Relaxed crystal structures

CrGe2 (I4/mcm), relaxed in r2SCAN:
{"group": "I4/mcm", "cell": {"a": 6.068, "c": 5.083}, "sites": [["Ge", "8h", 0.1484, 0.6484, 0], ["Cr", "4a", 0, 0, 0.25]]}

Mn2Be (I4/mcm), relaxed in r2SCAN:
{"group": "I4/mcm", "cell": {"a": 5.642, "c": 4.409}, "sites": [["Mn", "8h", 0.1674, 0.6674, 0], ["Be", "4a", 0, 0, 0.25]]}

Co2Be (I4/mcm), relaxed in r2SCAN:
{"group": "I4/mcm", "cell": {"a": 5.184, "c": 4.217}, "sites": [["Co", "8h", 0.1574, 0.6574, 0], ["Be", "4a", 0, 0, 0.25]]}

Co2Be (I4/mcm), relaxed in PBEsol:
{"group": "I4/mcm", "cell": {"a": 5.132, "c": 4.177}, "sites": [["Co", "8h", 0.1562, 0.6562, 0], ["Be", "4a", 0, 0, 0.25]]}

Co2Si (I4/mcm), relaxed in r2SCAN:
{"group": "I4/mcm", "cell": {"a": 5.291, "c": 4.702}, "sites": [["Co", "8h", 0.1561, 0.6561, 0], ["Si", "4a", 0, 0, 0.25]]}

Co2Ge (Fmmm), relaxed in r2SCAN:
{"group": "Fmmm", "cell": {"a": 5.061, "b": 7.346, "c": 7.895}, "sites": [["Co", "8h", 0, 0.167, 0], ["Co", "8i", 0, 0, 0.3542], ["Ge", "8f", 0.25, 0.25, 0.25]]}

Co2Be (I4/mmm), relaxed in r2SCAN:
{"group": "I4/mmm", "cell": {"a": 2.565, "c": 8.561}, "sites": [["Co", "4e", 0, 0, 0.3398], ["Be", "2a", 0, 0, 0]]}

Co2Be (Pnma), relaxed in r2SCAN:
{"group": "Pnma", "cell": {"a": 4.663, "b": 3.605, "c": 7.003}, "sites": [["Co", "4c", 0.0782, 0.25, 0.2393], ["Co", "4c", 0.152, 0.25, 0.5778], ["Be", "4c", 0.1539, 0.25, 0.911]]}

Co2Be (I4/mmm), relaxed in r2SCAN:
{"group": "I4/mmm", "cell": {"a": 2.563, "c": 25.612}, "sites": [["Co", "4e", 0, 0, 0.2172], ["Co", "4e", 0, 0, 0.3454], ["Co", "4e", 0, 0, 0.4492], ["Be", "2a", 0, 0, 0], ["Be", "4e", 0, 0, 0.0987]]}
